Relaxed structures: Fm-3m NdTe(100) on I4/mcm KN3(001)

2 cells of NdTe(100) on 1 of KN3(001), with [010] along [010]; the film is strained by −4.4% and −4.4% in the plane and +0.4% along its normal. The learned potential PET-MAD placed the film on the substrate, for up to three pairs of terminations. DFT then relaxed up to 6 Å on each side of the interface, with the rest of the substrate held and the rest of the film rigid, and the same atoms of each slab alone.

The interface (12 K, 36 N, 8 Nd and 8 Te atoms), relaxed in r2SCAN+rVV10:
64
Lattice="6.0584 0 0 0 6.0584 0 0 0 46.08" pbc="T T F"
N 0.84 2.202 6.582
N 0.008 3.033 6.574
N 5.23 3.86 6.569
K 6.056 0.003 7.995
K 3.036 3.035 7.998
N 5.229 2.196 9.709
N 6.057 3.029 9.706
N 0.827 3.861 9.706
N 3.033 0.002 9.799
N 2.201 0.833 9.795
N 3.862 5.228 9.788
K 0 0.005 11.511
K 3.028 3.033 11.513
N 3.029 0 13.255
N 3.865 0.836 13.255
N 0.836 2.193 13.255
N 0 3.029 13.255
N 5.223 3.865 13.255
N 2.193 5.223 13.255
K 0 0 14.981
K 3.029 3.029 14.981
N 3.029 0 16.708
N 2.193 0.836 16.708
N 5.223 2.193 16.708
N 0 3.029 16.708
N 0.836 3.865 16.708
N 3.865 5.223 16.708
K 0 0 18.435
K 3.029 3.029 18.435
N 3.029 0 20.162
N 3.865 0.836 20.162
N 0.836 2.193 20.162
N 0 3.029 20.162
N 5.223 3.865 20.162
N 2.193 5.223 20.162
K 6.058 -0.001 21.925
K 3.029 3.029 21.925
N 6.057 3.028 23.649
N 2.196 0.83 23.669
N 5.225 2.196 23.653
N 0.831 3.86 23.651
N 3.86 5.225 23.669
N 3.028 6.057 23.666
K 3.028 3.026 25.455
K 6.056 6.057 25.456
N 3.026 6.054 26.723
N 3.855 0.825 26.772
N 2.197 5.225 26.773
Te 1.369 1.653 28.929
Te 4.683 4.398 28.929
Nd 4.417 1.387 29.561
Nd 1.635 4.664 29.561
Nd 1.541 1.479 32.134
Nd 4.509 4.57 32.134
Te 4.569 1.538 32.755
Te 1.482 4.51 32.755
Te 1.512 1.509 35.654
Te 4.541 4.538 35.654
Nd 4.54 1.509 36.007
Nd 1.511 4.538 36.007
Nd 1.506 1.515 38.792
Nd 4.536 4.544 38.792
Te 4.536 1.514 39.433
Te 1.507 4.543 39.433

The slab of I4/mcm KN3(001) alone (12 K and 36 N atoms), relaxed in r2SCAN+rVV10:
48
Lattice="6.0584 0 0 0 6.0584 0 0 0 33.6" pbc="T T F"
N 0.84 2.202 6.681
N 0.008 3.033 6.673
N 5.23 3.86 6.667
K 6.056 0.003 8.093
K 3.036 3.035 8.097
N 5.229 2.196 9.808
N 6.057 3.029 9.804
N 0.827 3.861 9.804
N 3.033 0.002 9.898
N 2.201 0.833 9.893
N 3.862 5.228 9.887
K 0 0.005 11.61
K 3.028 3.033 11.611
N 3.029 0 13.353
N 3.865 0.836 13.353
N 0.836 2.193 13.353
N 0 3.029 13.353
N 5.223 3.865 13.353
N 2.193 5.223 13.353
K 0 0 15.08
K 3.029 3.029 15.08
N 3.029 0 16.807
N 2.193 0.836 16.807
N 5.223 2.193 16.807
N 0 3.029 16.807
N 0.836 3.865 16.807
N 3.865 5.223 16.807
K 0 0 18.534
K 3.029 3.029 18.534
N 3.029 0 20.26
N 3.865 0.836 20.26
N 0.836 2.193 20.26
N 0 3.029 20.26
N 5.223 3.865 20.26
N 2.193 5.223 20.26
K 6.058 0 22.009
K 3.03 3.028 22.009
N 5.226 2.193 23.723
N 6.057 3.026 23.713
N 0.83 3.858 23.712
N 2.197 0.827 23.764
N 3.86 5.222 23.767
N 3.029 6.054 23.766
K 3.025 3.021 25.515
K 6.057 6.052 25.517
N 3.858 0.825 26.898
N 2.196 5.218 26.897
N 3.027 6.051 26.902

The strained slab of Fm-3m NdTe(100) alone (8 Nd and 8 Te atoms), relaxed in r2SCAN+rVV10:
16
Lattice="6.0584 0 0 0 6.0584 0 0 0 24" pbc="T T F"
Te 1.508 1.511 6.646
Te 4.537 4.54 6.646
Nd 4.537 1.511 7.452
Nd 1.508 4.54 7.452
Nd 1.507 1.511 9.891
Nd 4.536 4.54 9.891
Te 4.536 1.511 10.607
Te 1.507 4.54 10.607
Te 1.504 1.507 13.49
Te 4.534 4.536 13.49
Nd 4.533 1.507 13.843
Nd 1.504 4.537 13.843
Nd 1.5 1.513 16.628
Nd 4.529 4.543 16.628
Te 4.529 1.512 17.269
Te 1.5 4.542 17.269
